Relaxed surfaces of InY3O6 (Ia-3)

Miller indices refer to the conventional cell with roughly a = 10.5 Å. A slab's termination, or an adsorbate's site, needn't be the most stable one. Unless it was free, the lattice is the bulk crystal's, which may come from another functional.

A (111) slab (16 In, 96 O and 48 Y atoms), relaxed in r2SCAN:
160
Lattice="14.8598 0 0 7.4299 12.8689 0 0 0 26.4927" pbc="T T F"
O 14.839 2.017 7.71
O 20.553 11.843 7.71
O 9.187 11.878 7.71
O 3.769 1.97 8.043
O 11.269 2.279 8.043
O 7.252 8.62 8.043
O 7.222 2.164 8.143
O 9.375 5.173 8.143
O 5.693 5.533 8.143
O 12.718 5.171 8.24
O 18.883 8.428 8.24
O 12.979 12.139 8.24
In 0 0 8.456
Y 9.284 2.973 8.488
Y 5.363 3.342 8.488
Y 7.643 6.554 8.488
Y 11.499 0.145 8.592
Y 1.805 2.838 8.592
Y 8.985 9.886 8.592
Y 13.206 3.053 8.784
Y 20.473 9.911 8.784
Y 10.9 12.775 8.784
In 7.321 0.123 8.851
In 11.092 6.278 8.851
In 3.876 6.467 8.851
Y 14.504 6.246 9.028
Y 17.059 9.438 9.028
Y 13.017 10.055 9.028
O 16.485 7.253 9.158
O 12.899 7.835 9.158
O 15.196 10.65 9.158
O 9.335 0.695 9.318
O 3.364 4.437 9.318
O 9.59 7.737 9.318
O 15.158 4.195 9.562
O 10.914 10.513 9.562
O 18.507 11.029 9.562
O 13.125 0.934 9.765
O 1.677 1.035 9.765
O 7.488 10.899 9.765
O 5.747 3.25 10.658
O 9.172 3.352 10.658
O 7.371 6.267 10.658
O 7.105 0.069 11.016
O 11.248 6.118 11.016
O 3.937 6.682 11.016
O 12.861 3.511 11.091
O 20.249 9.382 11.091
O 11.47 12.845 11.091
O 14.543 6.438 11.206
O 16.872 9.376 11.206
O 13.164 9.924 11.206
Y 9.038 1.207 11.528
Y 3.956 4.438 11.528
Y 9.295 7.224 11.528
Y 16.674 7.168 11.539
Y 12.731 7.713 11.539
Y 15.174 10.856 11.539
In 14.823 4.239 11.732
In 7.43 4.29 11.716
In 18.637 10.718 11.732
In 11.119 10.781 11.732
Y 2.104 0.901 11.918
Y 5.532 1.368 11.945
Y 13.028 1.371 11.918
Y 10.909 4.107 11.945
Y 5.849 7.394 11.945
Y 7.158 10.597 11.918
O 15.122 2.132 12.257
O 9.145 11.576 12.257
O 20.312 12.03 12.257
O 16.807 5.047 12.354
O 10.827 8.659 12.354
O 16.945 12.032 12.354
O 10.885 1.895 12.562
O 3.629 2.494 12.562
O 7.776 8.479 12.562
O 7.485 2.347 12.774
O 5.72 5.213 12.774
O 9.085 5.309 12.774
O 13.205 7.56 13.719
O 16.57 7.656 13.719
O 14.804 10.522 13.719
O 14.514 4.39 13.931
O 18.661 10.375 13.931
O 11.404 10.974 13.931
O 5.344 0.837 14.138
O 11.463 4.21 14.138
O 5.482 7.822 14.138
O 1.977 0.839 14.236
O 13.145 1.293 14.236
O 7.168 10.737 14.236
Y 16.441 5.475 14.548
Y 11.38 8.762 14.548
Y 16.758 11.501 14.548
Y 15.131 2.272 14.575
Y 9.262 11.498 14.575
Y 20.186 11.968 14.575
In 11.171 2.088 14.76
In 3.652 2.151 14.76
In 7.467 8.63 14.76
In 14.86 8.579 14.777
Y 7.115 2.013 14.954
Y 9.559 5.156 14.954
Y 12.994 5.645 14.964
Y 5.615 5.7 14.954
Y 18.334 8.431 14.964
Y 13.251 11.662 14.964
O 9.126 2.945 15.287
O 5.418 3.493 15.287
O 7.746 6.43 15.287
O 10.82 0.024 15.402
O 2.041 3.486 15.402
O 9.429 9.358 15.402
O 18.353 6.187 15.477
O 11.042 6.75 15.477
O 15.185 12.8 15.477
O 14.919 6.602 15.835
O 13.118 9.517 15.835
O 16.543 9.619 15.835
O 14.802 1.97 16.728
O 20.613 11.834 16.728
O 9.165 11.935 16.728
O 3.782 1.84 16.931
O 11.375 2.356 16.931
O 7.132 8.674 16.931
O 12.7 5.132 17.175
O 18.925 8.432 17.175
O 12.954 12.174 17.175
O 7.094 2.219 17.335
O 9.391 5.034 17.335
O 5.805 5.616 17.335
Y 9.273 2.814 17.464
Y 5.231 3.431 17.464
Y 7.786 6.623 17.464
In 18.413 6.402 17.642
In 11.197 6.59 17.642
In 14.969 12.745 17.642
Y 11.389 0.094 17.708
Y 1.817 2.958 17.708
Y 9.083 9.816 17.708
Y 13.305 2.983 17.901
Y 20.484 10.031 17.901
Y 10.791 12.724 17.901
In 0 0 18.037
Y 14.647 6.315 18.005
Y 16.927 9.527 18.005
Y 13.006 9.896 18.005
O 9.311 0.73 18.252
O 3.407 4.441 18.252
O 9.572 7.698 18.252
O 15.038 4.249 18.45
O 16.597 7.336 18.35
O 12.915 7.696 18.35
O 11.021 10.59 18.45
O 15.067 10.705 18.35
O 18.521 10.898 18.45
O 1.736 1.026 18.783
O 13.103 0.991 18.783
O 7.45 10.852 18.783
